Relaxed surfaces of Co2FeAl (Fm-3m)

Miller indices refer to the conventional cell with roughly a = 5.7 Å. A slab's termination, or an adsorbate's site, needn't be the most stable one. Unless it was free, the lattice is the bulk crystal's, which may come from another functional.

A (110) slab (6 Al, 12 Co and 6 Fe atoms, net moment 32.5 μB), relaxed in r2SCAN:
24
Lattice="4.0013 0 0 0 5.6587 0 0 0 24.1432" pbc="T T F"
Al 0 2.829 7.02
Co 2.001 1.409 7.066
Co 2.001 4.25 7.066
Fe 0 0 7.158
Fe 2.001 2.829 9.049
Al 2.001 0 9.078
Co 0 1.42 9.064
Co 0 4.238 9.064
Fe 0 0 11.074
Co 2.001 1.417 11.066
Al 0 2.829 11.081
Co 2.001 4.242 11.066
Al 2.001 0 13.062
Co 0 1.412 13.077
Fe 2.001 2.829 13.069
Co 0 4.246 13.077
Fe 0 0 15.094
Co 2.001 1.409 15.079
Al 0 2.829 15.065
Co 2.001 4.25 15.079
Fe 2.001 2.829 16.985
Al 2.001 0 17.123
Co 0 1.42 17.077
Co 0 4.238 17.077

A (331) slab (16 Al, 32 Co and 16 Fe atoms, net moment 86.4 μB), relaxed in r2SCAN:
64
Lattice="4.0013 0 0 0 17.4413 0 0 0 24.5255" pbc="T T F"
Al 0 2.804 7.172
Co 2.001 1.352 7.408
Co 0 10.084 7.475
Fe 0 0.028 7.821
Fe 2.001 8.664 7.841
Co 2.001 16.073 8.032
Co 0 7.305 8.095
Al 2.001 5.886 8.284
Al 0 14.659 8.32
Co 0 4.615 8.745
Co 2.001 13.281 8.668
Fe 2.001 3.254 8.944
Fe 0 11.928 9.082
Co 2.001 10.578 9.225
Co 0 1.837 9.372
Al 2.001 0.463 9.689
Al 0 9.177 9.694
Co 2.001 7.786 9.997
Co 0 16.518 9.98
Fe 0 6.423 10.327
Fe 2.001 15.127 10.272
Co 2.001 5.057 10.631
Co 0 13.774 10.637
Al 2.001 12.391 10.944
Al 0 3.681 10.983
Co 2.001 2.303 11.275
Co 0 11.018 11.296
Fe 0 0.919 11.628
Fe 2.001 9.635 11.607
Co 2.001 16.972 11.929
Co 0 8.268 11.954
Al 0 15.613 12.248
Al 2.001 6.877 12.277
Co 0 5.518 12.596
Co 2.001 14.222 12.572
Fe 2.001 4.13 12.897
Fe 0 12.855 12.919
Co 2.001 11.472 13.229
Co 0 2.745 13.251
Al 2.001 1.368 13.543
Al 0 10.099 13.582
Co 2.001 8.716 13.888
Co 0 17.433 13.894
Fe 2.001 16.067 14.198
Fe 0 7.363 14.254
Co 2.001 5.972 14.546
Co 0 14.704 14.528
Al 0 4.586 14.837
Al 2.001 13.313 14.832
Co 2.001 3.212 15.153
Co 0 11.912 15.3
Fe 2.001 10.562 15.443
Fe 0 1.795 15.581
Co 2.001 0.434 15.781
Co 0 9.209 15.857
Al 2.001 7.831 16.205
Al 0 16.604 16.242
Co 2.001 15.185 16.431
Co 0 6.417 16.493
Fe 2.001 5.021 16.705
Fe 0 13.826 16.684
Co 0 3.697 17.117
Co 2.001 12.406 17.05
Al 2.001 2.245 17.354

A (111) slab (4 Al, 8 Co and 4 Fe atoms, net moment 20.8 μB), relaxed in r2SCAN with the first 6 atoms held:
16
Lattice="4.0013 0 0 -2.0006 3.4652 0 0 0 26.3914" pbc="T T F"
Fe 0 2.31 11.154
Co 2.001 1.155 11.971
Al 0 0 12.787
Co 0 2.31 13.604
Fe 2.001 1.155 14.421
Co 0 0 15.238
Co 2.001 1.155 7.141
Fe 0 0 7.974
Co 0 2.31 8.6
Al 2.001 1.155 9.532
Co 0 0 10.337
Al 0 2.31 16.038
Co 2.001 1.155 16.827
Fe 0 0 17.78
Co 0 2.31 18.421
Al 2.001 1.155 19.217

A (210) slab (18 Al, 36 Co and 18 Fe atoms, net moment 102.4 μB), relaxed in r2SCAN:
72
Lattice="5.6587 0 0 0 12.6532 0 0 0 25.5279" pbc="T T F"
Al 2.829 0.001 7.089
Fe 0 12.616 7.154
Co 1.41 10.786 7.691
Co 4.249 10.786 7.691
Co 1.443 4.739 7.77
Co 4.216 4.739 7.77
Al 0 2.639 8.24
Al 2.829 8.811 8.249
Fe 2.829 2.626 8.367
Fe 0 8.879 8.36
Co 1.406 0.707 8.907
Co 4.253 0.707 8.907
Co 1.378 6.879 8.893
Co 4.28 6.879 8.893
Al 0 11.415 9.594
Fe 2.829 11.396 9.566
Fe 0 5.061 9.684
Al 2.829 5.079 9.719
Co 1.415 3.168 10.221
Co 4.244 3.168 10.221
Co 1.419 9.483 10.174
Co 4.239 9.483 10.174
Fe 2.829 7.589 10.833
Fe 0 1.279 10.858
Al 2.829 1.258 10.863
Al 0 7.588 10.852
Co 1.408 5.707 11.547
Co 4.251 5.707 11.547
Co 1.416 12.021 11.47
Co 4.243 12.021 11.47
Fe 0 10.109 12.091
Al 2.829 10.111 12.094
Al 0 3.795 12.162
Fe 2.829 3.799 12.162
Co 1.417 1.898 12.764
Co 4.241 1.898 12.764
Co 1.415 8.225 12.764
Co 4.243 8.225 12.764
Al 0 0.001 13.366
Fe 0 6.34 13.436
Al 2.829 6.338 13.434
Fe 2.829 12.65 13.366
Co 1.408 10.742 13.981
Co 4.251 10.742 13.981
Co 1.416 4.428 14.058
Co 4.243 4.428 14.058
Fe 0 2.517 14.67
Al 2.829 2.538 14.665
Al 0 8.861 14.676
Fe 2.829 8.86 14.695
Co 1.415 0.628 15.307
Co 4.244 0.628 15.307
Co 1.419 6.967 15.354
Co 4.239 6.967 15.354
Fe 0 11.388 15.844
Al 2.829 11.37 15.809
Al 0 5.034 15.933
Fe 2.829 5.053 15.962
Co 1.406 3.089 16.621
Co 4.253 3.089 16.621
Co 1.378 9.571 16.635
Co 4.28 9.571 16.635
Fe 2.829 1.17 17.161
Fe 0 7.57 17.168
Al 0 1.157 17.288
Al 2.829 7.638 17.279
Co 1.41 5.663 17.837
Co 4.249 5.663 17.837
Co 1.443 11.71 17.758
Co 4.216 11.71 17.758
Fe 0 3.833 18.374
Al 2.829 3.795 18.439
